Relaxed structures from a DFT study of an adlayer of C6H6 on W(110)

They can include metastable forms and reference structures, such as a clean host or a free molecule. Learned potentials proposed many of the starting structures, and made any amorphous part.

A slab (C36H36W100), relaxed in rev-vdW-DF2 with the first 50 atoms held:
172
Lattice="13.7347 0 0 -4.5782 12.9492 0 0 0 25" pbc="T T F"
W 0 0 6
W 2.747 0 6
W 5.494 0 6
W 8.241 0 6
W 10.988 0 6
W -0.916 2.59 6
W 1.831 2.59 6
W 4.578 2.59 6
W 7.325 2.59 6
W 10.072 2.59 6
W -1.831 5.18 6
W 0.916 5.18 6
W 3.663 5.18 6
W 6.41 5.18 6
W 9.156 5.18 6
W -2.747 7.769 6
W 0 7.769 6
W 2.747 7.769 6
W 5.494 7.769 6
W 8.241 7.769 6
W -3.663 10.359 6
W -0.916 10.359 6
W 1.831 10.359 6
W 4.578 10.359 6
W 7.325 10.359 6
W 0.916 1.295 8.243
W 3.663 1.295 8.243
W 6.41 1.295 8.243
W 9.157 1.295 8.243
W 11.903 1.295 8.243
W 0 3.885 8.243
W 2.747 3.885 8.243
W 5.494 3.885 8.243
W 8.241 3.885 8.243
W 10.988 3.885 8.243
W -0.916 6.475 8.243
W 1.831 6.475 8.243
W 4.578 6.475 8.243
W 7.325 6.475 8.243
W 10.072 6.475 8.243
W -1.831 9.064 8.243
W 0.916 9.064 8.243
W 3.663 9.064 8.243
W 6.409 9.064 8.243
W 9.157 9.064 8.243
W -2.747 11.654 8.243
W 0 11.654 8.243
W 2.747 11.654 8.243
W 5.494 11.654 8.243
W 8.241 11.654 8.243
W 0.006 0.01 10.488
W 8.23 0.003 10.482
W -0.912 2.591 10.462
W 1.828 2.605 10.462
W 4.574 2.592 10.486
W 7.33 2.583 10.474
W 10.082 2.594 10.516
W -1.824 5.17 10.487
W 0.932 5.185 10.487
W 3.662 5.177 10.473
W 6.41 5.175 10.492
W 9.165 5.176 10.462
W -2.746 7.769 10.458
W -0.014 7.774 10.471
W 2.734 7.764 10.52
W 5.486 7.768 10.465
W 8.242 7.777 10.471
W -0.928 10.359 10.504
W 1.833 10.366 10.517
W 4.586 10.355 10.481
W 7.322 10.368 10.453
W 10.066 10.364 10.516
W -1.82 12.941 10.502
W 0.917 12.944 10.46
W 6.397 12.947 10.519
W 3.662 1.316 12.601
W -0.012 3.932 12.648
W 5.478 3.902 12.639
W -0.921 6.495 12.606
W 7.376 6.461 12.614
W 10.072 6.487 12.619
W 9.169 9.029 12.618
W 2.77 11.65 12.626
W 5.457 11.655 12.629
W 0.894 1.265 12.656
W 6.406 1.298 12.695
W 2.746 3.873 12.71
W 11.001 3.902 12.654
W 1.806 6.467 12.655
W 4.601 6.47 12.737
W -1.841 9.065 12.726
W 6.437 9.051 12.68
W 8.223 11.593 12.72
W 9.133 1.288 12.806
W 11.931 1.315 12.792
W 8.23 3.908 12.753
W 0.913 9.052 12.788
W 3.699 9.068 12.798
W -2.758 11.71 12.811
W -0.015 11.682 12.766
H 0.179 3.857 14.556
C 1.262 4.354 14.636
C 6.294 7.206 14.615
C -0.167 1.312 14.745
C 6.645 3.255 14.667
C 0.836 0.224 14.79
C -0.606 8.788 14.849
C 1.081 10.62 14.805
C -1.324 11.178 14.825
C 9.484 11.795 14.812
C 7.143 12.622 14.755
C 7.523 0.952 14.901
C 12.124 1.063 14.927
C 6.389 1.826 14.893
H 2.319 2.437 14.88
C 9.084 2.898 14.863
C 7.971 3.81 14.94
H 5.795 3.916 14.945
C 4.977 6.635 14.893
H 7.16 6.551 14.872
C 3.872 7.564 14.851
C 6.542 8.62 14.883
C 0.805 9.19 14.938
C 5.42 9.505 14.89
C -1.681 9.748 14.91
C 8.073 11.547 14.928
C 8.901 1.447 14.965
C 4.047 9.009 14.96
C 0.055 11.606 14.967
H 6.1 12.395 15.017
H 2.102 10.928 15.065
H 10.054 3.282 15.2
C 2.308 3.491 15.167
H 0.162 6.166 15.172
H 2.916 7.19 15.197
H -0.838 7.796 15.247
H 0.165 2.207 15.273
H 5.564 10.522 15.265
H -3.66 11.019 15.296
H 2.802 12.883 15.279
H 1.686 0.449 15.447
H 5.476 1.54 15.42
C 1.057 5.583 15.398
H 10.559 7.02 15.357
H 7.483 8.888 15.363
H 7.738 10.63 15.4
H -1.981 11.865 15.352
H 8.095 4.747 15.484
H 4.879 5.732 15.494
H -2.55 9.47 15.516
H 0.285 12.547 15.466
H 9.592 0.9 15.611
H 11.574 1.692 15.633
H 1.475 8.584 15.551
H 3.355 9.552 15.611
H -1.777 5.036 15.892
C 3.089 3.874 16.275
C 10.347 6.424 16.256
C 1.779 5.874 16.54
H 3.86 3.183 16.63
C 11.137 5.314 16.56
H 8.66 7.639 16.852
C 2.837 5.047 16.968
H 1.512 6.758 17.126
C 9.279 6.77 17.087
C 10.862 4.551 17.696
H 11.483 3.684 17.934
H 3.411 5.303 17.86
C 8.997 6.001 18.218
C 9.789 4.891 18.522
H 8.158 6.268 18.863
H 9.569 4.29 19.406

A slab (C36H36W100), relaxed in rev-vdW-DF2 with the first 50 atoms held:
172
Lattice="13.7347 0 0 -4.5782 12.9492 0 0 0 25" pbc="T T F"
W 0 0 6
W 2.747 0 6
W 5.494 0 6
W 8.241 0 6
W 10.988 0 6
W -0.916 2.59 6
W 1.831 2.59 6
W 4.578 2.59 6
W 7.325 2.59 6
W 10.072 2.59 6
W -1.831 5.18 6
W 0.916 5.18 6
W 3.663 5.18 6
W 6.41 5.18 6
W 9.156 5.18 6
W -2.747 7.769 6
W 0 7.769 6
W 2.747 7.769 6
W 5.494 7.769 6
W 8.241 7.769 6
W -3.663 10.359 6
W -0.916 10.359 6
W 1.831 10.359 6
W 4.578 10.359 6
W 7.325 10.359 6
W 0.916 1.295 8.243
W 3.663 1.295 8.243
W 6.41 1.295 8.243
W 9.157 1.295 8.243
W 11.903 1.295 8.243
W 0 3.885 8.243
W 2.747 3.885 8.243
W 5.494 3.885 8.243
W 8.241 3.885 8.243
W 10.988 3.885 8.243
W -0.916 6.475 8.243
W 1.831 6.475 8.243
W 4.578 6.475 8.243
W 7.325 6.475 8.243
W 10.072 6.475 8.243
W -1.831 9.064 8.243
W 0.916 9.064 8.243
W 3.663 9.064 8.243
W 6.409 9.064 8.243
W 9.157 9.064 8.243
W -2.747 11.654 8.243
W 0 11.654 8.243
W 2.747 11.654 8.243
W 5.494 11.654 8.243
W 8.241 11.654 8.243
W 7.322 10.365 10.448
W 0.009 0.011 10.502
W 2.741 0.003 10.509
W 8.233 0.007 10.483
W -0.917 2.597 10.491
W 1.819 2.596 10.458
W 4.573 2.584 10.464
W 7.332 2.59 10.468
W 10.078 2.586 10.513
W 0.897 5.196 10.492
W 3.65 5.186 10.454
W 6.414 5.181 10.49
W 9.167 5.167 10.482
W 11.884 5.171 10.484
W -2.727 7.763 10.472
W -0.01 7.778 10.46
W 2.74 7.768 10.508
W 5.495 7.775 10.469
W 8.262 7.76 10.48
W -0.922 10.35 10.494
W -3.663 10.365 10.506
W 1.843 10.366 10.511
W 4.584 10.358 10.48
W 0.919 12.948 10.452
W 6.403 12.943 10.512
W 3.624 1.343 12.61
W 0.033 3.899 12.631
W 2.726 3.886 12.614
W 5.42 3.893 12.594
W 1.843 6.482 12.629
W 7.321 6.452 12.637
W 9.145 9.04 12.597
W 2.779 11.637 12.644
W 5.463 11.658 12.632
W 0.882 1.299 12.743
W 6.351 1.302 12.684
W 8.223 3.865 12.742
W 10.984 3.905 12.742
W -0.915 6.478 12.709
W -1.779 9.112 12.71
W 6.417 9.06 12.664
W 8.254 11.602 12.727
W 0.01 11.755 12.683
W 9.108 1.279 12.774
W 11.873 1.284 12.791
W 4.595 6.447 12.761
W 10.036 6.504 12.757
W 0.917 9.055 12.759
W 3.708 9.06 12.802
W -2.74 11.606 12.794
C 6.423 3.105 14.556
C -0.998 4.871 14.571
C 1.23 10.922 14.557
C 6.161 6.965 14.697
C -0.48 9.205 14.736
C 7.115 12.495 14.689
H 5.582 3.811 14.785
H -0.057 4.335 14.847
C -2.195 7.019 14.755
C -1.599 10.181 14.795
H 2.284 11.193 14.796
C -1.171 11.578 14.82
C -4.201 12.023 14.813
C 0.693 0.51 14.91
C 11.916 0.98 14.919
C -0.422 1.432 14.871
C 6.102 1.741 14.917
C 8.805 2.6 14.869
C 7.758 3.617 14.867
C -0.925 6.304 14.857
C 3.749 7.495 14.88
C 6.499 8.382 14.877
C 5.432 9.329 14.907
C 0.934 9.521 14.851
C 8.172 11.547 14.925
C 0.216 11.903 14.882
H 6.091 12.163 14.942
C 7.147 0.796 15.002
C 8.538 1.191 14.965
C 11.504 4.182 14.955
H 6.953 6.252 14.997
C 10.274 6.36 14.98
C 4.798 6.511 14.958
C 4.023 8.929 14.967
C 10.342 4.957 15.143
H -2.26 8.043 15.086
H 2.751 7.176 15.205
H 5.103 1.558 15.312
H -0.232 2.405 15.323
H 9.776 2.846 15.264
H -0.667 8.328 15.328
H 5.646 10.319 15.313
H -3.507 11.336 15.291
H -1.806 12.327 15.293
H 7.445 8.621 15.369
H 7.962 10.59 15.402
H 0.482 12.835 15.351
H 9.238 0.587 15.55
H 1.535 0.801 15.546
H 2.324 2.906 15.542
H 11.592 3.253 15.513
H 4.602 5.575 15.481
H -0.094 6.678 15.461
H 9.494 6.905 15.52
H -2.385 9.907 15.517
H 2.371 12.786 15.465
H 11.231 1.478 15.61
H 7.801 4.449 15.576
H 1.502 8.992 15.622
H 3.372 9.538 15.601
H 9.523 4.518 15.684
H 1.646 5.246 15.944
C 2.661 3.417 16.452
C 2.281 4.741 16.676
H 3.776 1.725 17.211
C 3.487 2.767 17.371
C 2.73 5.42 17.81
H 2.437 6.458 17.979
C 3.943 3.446 18.503
C 3.566 4.773 18.721
H 4.594 2.939 19.217
H 3.926 5.303 19.604

A slab (C42H42W100), relaxed in rev-vdW-DF2 with the first 50 atoms held:
184
Lattice="13.7347 0 0 -4.5782 12.9492 0 0 0 25" pbc="T T F"
W 0 0 6
W 2.747 0 6
W 5.494 0 6
W 8.241 0 6
W 10.988 0 6
W -0.916 2.59 6
W 1.831 2.59 6
W 4.578 2.59 6
W 7.325 2.59 6
W 10.072 2.59 6
W -1.831 5.18 6
W 0.916 5.18 6
W 3.663 5.18 6
W 6.41 5.18 6
W 9.156 5.18 6
W -2.747 7.769 6
W 0 7.769 6
W 2.747 7.769 6
W 5.494 7.769 6
W 8.241 7.769 6
W -3.663 10.359 6
W -0.916 10.359 6
W 1.831 10.359 6
W 4.578 10.359 6
W 7.325 10.359 6
W 0.916 1.295 8.243
W 3.663 1.295 8.243
W 6.41 1.295 8.243
W 9.157 1.295 8.243
W 11.903 1.295 8.243
W 0 3.885 8.243
W 2.747 3.885 8.243
W 5.494 3.885 8.243
W 8.241 3.885 8.243
W 10.988 3.885 8.243
W -0.916 6.475 8.243
W 1.831 6.475 8.243
W 4.578 6.475 8.243
W 7.325 6.475 8.243
W 10.072 6.475 8.243
W -1.831 9.064 8.243
W 0.916 9.064 8.243
W 3.663 9.064 8.243
W 6.409 9.064 8.243
W 9.157 9.064 8.243
W -2.747 11.654 8.243
W 0 11.654 8.243
W 2.747 11.654 8.243
W 5.494 11.654 8.243
W 8.241 11.654 8.243
W 7.306 2.595 10.439
W 0 0.002 10.488
W 2.736 0.009 10.504
W 5.488 0.007 10.492
W 8.235 0.004 10.495
W -0.91 2.59 10.483
W 1.834 2.592 10.477
W 4.574 2.593 10.476
W 10.074 2.593 10.505
W 0.909 5.187 10.477
W 3.652 5.198 10.485
W 6.415 5.184 10.496
W 9.164 5.183 10.485
W 11.902 5.176 10.469
W -2.737 7.78 10.489
W -0.001 7.788 10.478
W 2.752 7.779 10.485
W 5.493 7.77 10.475
W 8.232 7.758 10.457
W -3.636 10.355 10.486
W -0.921 10.368 10.489
W 1.841 10.383 10.495
W 4.571 10.364 10.462
W 7.332 10.352 10.467
W 6.412 12.937 10.453
W 9.114 1.29 12.585
W 5.511 3.903 12.59
W 10.037 6.471 12.601
W 8.228 11.603 12.575
W 11.813 1.22 12.722
W 6.403 1.329 12.74
W -0.026 3.814 12.651
W 8.249 3.813 12.735
W 2.722 3.947 12.667
W -0.959 6.452 12.687
W 4.536 6.493 12.702
W 6.402 9.02 12.652
W 0.901 9.075 12.653
W 3.659 9.075 12.742
W 9.163 9.052 12.682
W -2.754 11.616 12.74
W 5.53 11.639 12.709
W -0.01 11.722 12.716
W 2.797 11.689 12.746
W 0.865 1.305 12.79
W 3.6 1.341 12.759
W 11.02 3.824 12.753
W 1.773 6.487 12.751
W 7.336 6.481 12.759
W -1.792 9.094 12.824
C 4.322 4.813 14.327
H 5.319 4.206 14.501
C 9.453 4.677 14.487
C 8.901 6.069 14.489
C 9.025 10.561 14.47
H 2.901 3.146 14.552
H 5.558 6.529 14.603
C -1.327 7.765 14.625
H 8.08 11.131 14.629
C 1.59 12.717 14.642
C 11.51 2.616 14.719
C 0.277 2.797 14.689
C -1.042 3.457 14.727
C -0.278 8.777 14.692
H 9.66 6.846 14.765
C 1.099 8.358 14.795
C 5.289 8.967 14.805
C 6.142 10.094 14.821
C 3.348 10.477 14.771
C -3.511 11.335 14.778
C 4.245 11.649 14.779
C 0.314 12.025 14.846
C -0.847 12.883 14.753
C 0.418 1.361 14.948
C 3.125 4.182 14.92
C 0.363 6.014 14.913
C 4.557 6.138 14.927
C -1.008 6.397 14.886
C 1.418 6.958 14.924
H 8.024 8.683 14.949
C 3.877 9.143 14.915
C 5.65 11.422 14.919
C 12.918 0.63 15.048
C 6.313 1.181 14.973
C 11.654 1.218 14.983
C 3.845 1.357 14.993
C 8.508 3.619 14.981
H 10.45 4.668 14.951
H -2.314 8.017 15.009
C 8.987 9.169 14.953
C -2.389 10.393 14.992
C 5.145 1.93 15.135
H -1.792 12.528 15.129
H 8.975 2.651 15.196
H 1.046 3.372 15.187
C 7.617 6.312 15.153
H 5.714 8.065 15.221
H 2.368 10.57 15.234
H 2.355 12.209 15.194
H 10.643 2.982 15.26
H 0.624 5.027 15.267
H -0.451 9.639 15.317
H 7.097 9.94 15.298
H -1.481 10.906 15.251
H 3.932 12.583 15.251
H 10.788 0.732 15.418
H 7.241 1.522 15.431
H -1.089 4.271 15.444
H -1.772 5.805 15.382
H 1.672 9.036 15.419
H 2.319 6.685 15.457
H 3.335 8.408 15.494
H -3.599 12.12 15.535
H 6.234 12.094 15.535
H 8.375 12.593 15.496
H 1.228 1.054 15.62
H 3.061 1.771 15.629
H 5.222 2.896 15.627
H 7.484 7.316 15.556
H 0.321 11.211 15.581
C 7.551 4.017 15.986
C 7.134 5.304 16.071
C 9.802 8.892 16.116
C -2.741 9.521 16.143
C 2.823 4.399 16.27
C 4.221 6.359 16.277
H 7.222 3.283 16.726
H 2.135 3.732 16.797
H 4.643 7.215 16.808
H 6.468 5.606 16.877
H 9.44 8.235 16.911
C 3.416 5.458 16.973
H -2.038 9.44 16.977
H 3.214 5.599 18.035

A slab (C42H42W100), relaxed in rev-vdW-DF2 with the first 50 atoms held:
184
Lattice="13.7347 0 0 -4.5782 12.9492 0 0 0 25" pbc="T T F"
W 0 0 6
W 2.747 0 6
W 5.494 0 6
W 8.241 0 6
W 10.988 0 6
W -0.916 2.59 6
W 1.831 2.59 6
W 4.578 2.59 6
W 7.325 2.59 6
W 10.072 2.59 6
W -1.831 5.18 6
W 0.916 5.18 6
W 3.663 5.18 6
W 6.41 5.18 6
W 9.156 5.18 6
W -2.747 7.769 6
W 0 7.769 6
W 2.747 7.769 6
W 5.494 7.769 6
W 8.241 7.769 6
W -3.663 10.359 6
W -0.916 10.359 6
W 1.831 10.359 6
W 4.578 10.359 6
W 7.325 10.359 6
W 0.916 1.295 8.243
W 3.663 1.295 8.243
W 6.41 1.295 8.243
W 9.157 1.295 8.243
W 11.903 1.295 8.243
W 0 3.885 8.243
W 2.747 3.885 8.243
W 5.494 3.885 8.243
W 8.241 3.885 8.243
W 10.988 3.885 8.243
W -0.916 6.475 8.243
W 1.831 6.475 8.243
W 4.578 6.475 8.243
W 7.325 6.475 8.243
W 10.072 6.475 8.243
W -1.831 9.064 8.243
W 0.916 9.064 8.243
W 3.663 9.064 8.243
W 6.409 9.064 8.243
W 9.157 9.064 8.243
W -2.747 11.654 8.243
W 0 11.654 8.243
W 2.747 11.654 8.243
W 5.494 11.654 8.243
W 8.241 11.654 8.243
W 7.307 2.601 10.446
W 6.418 12.946 10.439
W 2.736 0.009 10.488
W 8.226 0.01 10.494
W 13.728 0 10.5
W -0.911 2.595 10.484
W 1.835 2.577 10.484
W 4.578 2.583 10.498
W 10.075 2.594 10.505
W -1.825 5.173 10.472
W 0.923 5.181 10.472
W 3.667 5.184 10.488
W 6.418 5.187 10.508
W 9.166 5.182 10.486
W -2.734 7.77 10.458
W 0.007 7.767 10.466
W 2.752 7.766 10.499
W 5.491 7.777 10.502
W 8.227 7.762 10.464
W -3.655 10.361 10.463
W -0.913 10.351 10.467
W 1.849 10.353 10.508
W 4.565 10.369 10.488
W 7.324 10.352 10.476
W 0.912 12.94 10.493
W 9.138 1.291 12.585
W -0.027 3.842 12.642
W 5.502 3.91 12.61
W 10.079 6.468 12.581
W 9.208 9.041 12.636
W 8.23 11.62 12.594
W 0.017 11.678 12.628
W 5.516 11.685 12.642
W 11.838 1.231 12.724
W 6.441 1.353 12.73
W 2.735 3.903 12.678
W -0.95 6.464 12.706
W 1.81 6.466 12.686
W 4.547 6.502 12.709
W 0.943 9.04 12.729
W -1.795 9.055 12.672
W 6.428 9.054 12.745
W -2.758 11.608 12.689
W 3.643 1.243 12.785
W 0.887 1.322 12.8
W 8.258 3.846 12.753
W 11.015 3.828 12.769
W 7.364 6.511 12.776
W 3.694 9.115 12.783
W 2.71 11.694 12.816
C 4.269 4.718 14.371
C 9.446 10.682 14.354
C 9.459 4.742 14.523
C 8.967 6.153 14.485
H 8.472 8.711 14.505
H 2.917 2.98 14.627
H 5.289 4.156 14.556
H 8.461 11.226 14.554
C 6.671 0.024 14.728
C 11.481 2.572 14.732
C 0.229 2.952 14.693
C -1.138 3.513 14.71
H 5.433 6.482 14.664
H 9.769 6.893 14.733
C 1.336 7.439 14.749
C -1.428 8.004 14.726
C 0.985 12.019 14.713
H -3.043 12.468 14.711
C -0.375 12.569 14.67
C 0.386 6.345 14.818
C -0.484 9.107 14.779
C 3.686 10.629 14.769
C 4.432 6.065 14.943
C -1.007 6.646 14.926
C 0.914 8.811 14.924
C 9.367 9.287 14.867
C 6.121 11.173 14.89
C 4.778 11.614 14.861
C 3.932 1.018 15.019
C 11.745 1.178 14.989
C 6.377 1.417 14.996
C 0.488 1.539 14.99
C 8.452 3.76 15.022
C 3.087 4.036 14.952
H 10.446 4.679 15.005
C 3.995 9.212 14.96
C 6.419 9.766 15.009
C -3.148 11.392 14.981
C 13.063 0.705 15.08
C 7.685 6.492 15.121
H 2.343 7.207 15.097
H -2.433 8.215 15.078
C 5.369 8.848 15.052
H -1.091 11.884 15.097
C 5.066 1.845 15.202
H 10.572 2.877 15.246
H 0.937 3.617 15.165
H 0.748 5.406 15.228
H -0.844 10.041 15.207
H 8.877 2.78 15.273
H 2.793 10.869 15.34
H 6.844 11.843 15.336
H 4.584 12.591 15.307
H 2.966 12.702 15.309
H 10.934 0.599 15.42
H 7.177 2.016 15.402
H -1.23 4.368 15.38
H 1.062 11.161 15.382
H -1.679 6 15.486
H 7.601 7.521 15.47
H 5.626 7.886 15.463
H 8.638 12.674 15.528
H 3.295 8.627 15.553
H 1.524 9.454 15.553
H 7.32 9.507 15.56
H 3.071 1.224 15.66
H 1.291 1.312 15.7
H 4.922 2.804 15.693
C 7.492 4.231 16
C 7.138 5.539 16.059
C 3.976 6.342 16.247
C 9.759 8.993 16.179
C 2.676 4.326 16.264
C -2.756 11.063 16.295
H 9.454 8.045 16.633
H 7.103 3.531 16.745
H 2.015 3.632 16.79
H 6.469 5.891 16.844
H 4.333 7.229 16.772
C 3.147 5.457 16.932
C -3.209 9.902 16.92
H -2.12 11.756 16.853
H 2.864 5.65 17.967
H -2.95 9.691 17.957

A slab (C42H42W100), relaxed in rev-vdW-DF2 with the first 50 atoms held:
184
Lattice="13.7347 0 0 -4.5782 12.9492 0 0 0 25" pbc="T T F"
W 0 0 6
W 2.747 0 6
W 5.494 0 6
W 8.241 0 6
W 10.988 0 6
W -0.916 2.59 6
W 1.831 2.59 6
W 4.578 2.59 6
W 7.325 2.59 6
W 10.072 2.59 6
W -1.831 5.18 6
W 0.916 5.18 6
W 3.663 5.18 6
W 6.41 5.18 6
W 9.156 5.18 6
W -2.747 7.769 6
W 0 7.769 6
W 2.747 7.769 6
W 5.494 7.769 6
W 8.241 7.769 6
W -3.663 10.359 6
W -0.916 10.359 6
W 1.831 10.359 6
W 4.578 10.359 6
W 7.325 10.359 6
W 0.916 1.295 8.243
W 3.663 1.295 8.243
W 6.41 1.295 8.243
W 9.157 1.295 8.243
W 11.903 1.295 8.243
W 0 3.885 8.243
W 2.747 3.885 8.243
W 5.494 3.885 8.243
W 8.241 3.885 8.243
W 10.988 3.885 8.243
W -0.916 6.475 8.243
W 1.831 6.475 8.243
W 4.578 6.475 8.243
W 7.325 6.475 8.243
W 10.072 6.475 8.243
W -1.831 9.064 8.243
W 0.916 9.064 8.243
W 3.663 9.064 8.243
W 6.409 9.064 8.243
W 9.157 9.064 8.243
W -2.747 11.654 8.243
W 0 11.654 8.243
W 2.747 11.654 8.243
W 5.494 11.654 8.243
W 8.241 11.654 8.243
W 12.796 2.614 10.434
W -1.82 12.941 10.438
W 6.419 12.94 10.439
W 0.002 0.009 10.472
W 8.228 0.026 10.479
W 1.831 2.582 10.491
W 4.583 2.603 10.491
W 7.315 2.602 10.462
W 10.06 2.597 10.476
W -1.829 5.185 10.477
W 0.928 5.169 10.496
W 3.645 5.176 10.516
W 6.415 5.192 10.498
W 9.152 5.201 10.514
W -2.747 7.769 10.495
W 0.019 7.771 10.512
W 2.752 7.751 10.482
W 5.514 7.75 10.493
W 8.234 7.773 10.527
W 4.586 10.348 10.451
W 7.355 10.349 10.492
W -3.657 10.354 10.478
W -0.899 10.357 10.473
W 1.84 10.357 10.482
W 0.911 12.944 10.493
W 9.167 1.225 12.622
W 0.891 1.286 12.576
W 11.903 1.253 12.611
W 3.712 9.091 12.585
W 0.017 11.64 12.629
W 5.531 11.652 12.572
W 3.592 1.227 12.683
W -0.03 3.826 12.656
W 5.454 3.841 12.667
W 8.221 3.787 12.702
W 10.971 3.862 12.678
W 10.034 6.427 12.695
W -0.91 6.478 12.719
W -1.775 9.072 12.736
W 0.944 9.117 12.696
W -2.738 11.682 12.653
W 2.743 11.674 12.706
W 8.294 11.656 12.716
W 6.405 1.298 12.771
W 2.786 3.857 12.8
W 1.819 6.421 12.811
W 4.556 6.539 12.75
W 7.325 6.455 12.831
W 6.385 9.072 12.757
W 9.216 9.097 12.777
C 10.488 0.141 14.436
C 2.726 10.093 14.413
C 11.996 0.175 14.496
C 9.742 3.689 14.5
H 3.638 9.379 14.523
H 5.661 11.914 14.456
H 7.725 12.02 14.515
C 10.142 5.09 14.576
C 4.896 0.505 14.671
C 5.7 2.819 14.669
H 10.524 2.93 14.732
C 4.324 3.353 14.71
C 5.909 6.556 14.687
C 6.757 7.751 14.69
C 3.254 2.36 14.785
C 1.721 4.841 14.771
C 8.945 6.009 14.768
H 1.576 8.358 14.755
C -1.912 10.887 14.796
C 3.559 0.973 14.891
C 6.024 1.406 14.885
C 0.548 3.957 14.873
C -0.755 4.515 14.861
C -0.921 5.962 14.921
C -3.002 8.672 14.872
C -1.797 9.44 14.892
C 9.345 10.698 14.875
C -3.188 11.525 14.9
H 4.072 11.71 14.949
C 8.431 3.375 15.024
C 1.553 6.271 14.989
C 0.227 6.769 14.953
H 9.305 7.01 15.003
C 6.165 9.07 15.047
C 9.436 9.262 14.986
C 1.556 9.425 14.998
H 0.521 12.413 14.966
H 8.22 2.321 15.146
H 6.329 5.655 15.144
C 4.497 6.768 15.065
C 3.046 11.378 15.057
H 6.376 3.507 15.162
H 7.71 7.639 15.177
H 10.844 7.652 15.223
H -1.04 11.419 15.177
H 2.323 2.624 15.275
H 12.206 3.883 15.294
H 2.586 4.504 15.334
H 0.046 7.775 15.289
H 6.913 9.813 15.342
H 2.833 0.316 15.351
H 0.65 2.987 15.36
H 4.266 4.183 15.423
H 10.869 5.261 15.365
H 3.995 5.851 15.37
H -3.273 12.474 15.427
H -1.755 6.391 15.467
H -0.976 9.051 15.472
H 8.543 11.073 15.516
C 9.815 0.706 15.603
C 12.635 0.912 15.576
H -0.007 0.95 15.593
H 2.274 6.798 15.601
H 8.739 0.578 15.68
H 6.751 1.138 15.652
H 8.717 8.787 15.653
C 8.243 5.549 15.997
C 4.271 7.865 15.987
C 5.062 8.975 15.973
C 7.997 4.231 16.119
C 1.039 9.794 16.24
C 2.448 11.728 16.288
C 10.488 1.372 16.594
C 11.908 1.52 16.566
H 3.467 7.791 16.723
H 4.889 9.793 16.678
H 7.994 6.273 16.776
H 0.359 9.126 16.774
C 1.454 10.966 16.884
H 2.868 12.564 16.852
H 7.515 3.802 17.002
H 12.411 2.092 17.347
H 9.923 1.814 17.418
H 1.069 11.225 17.871
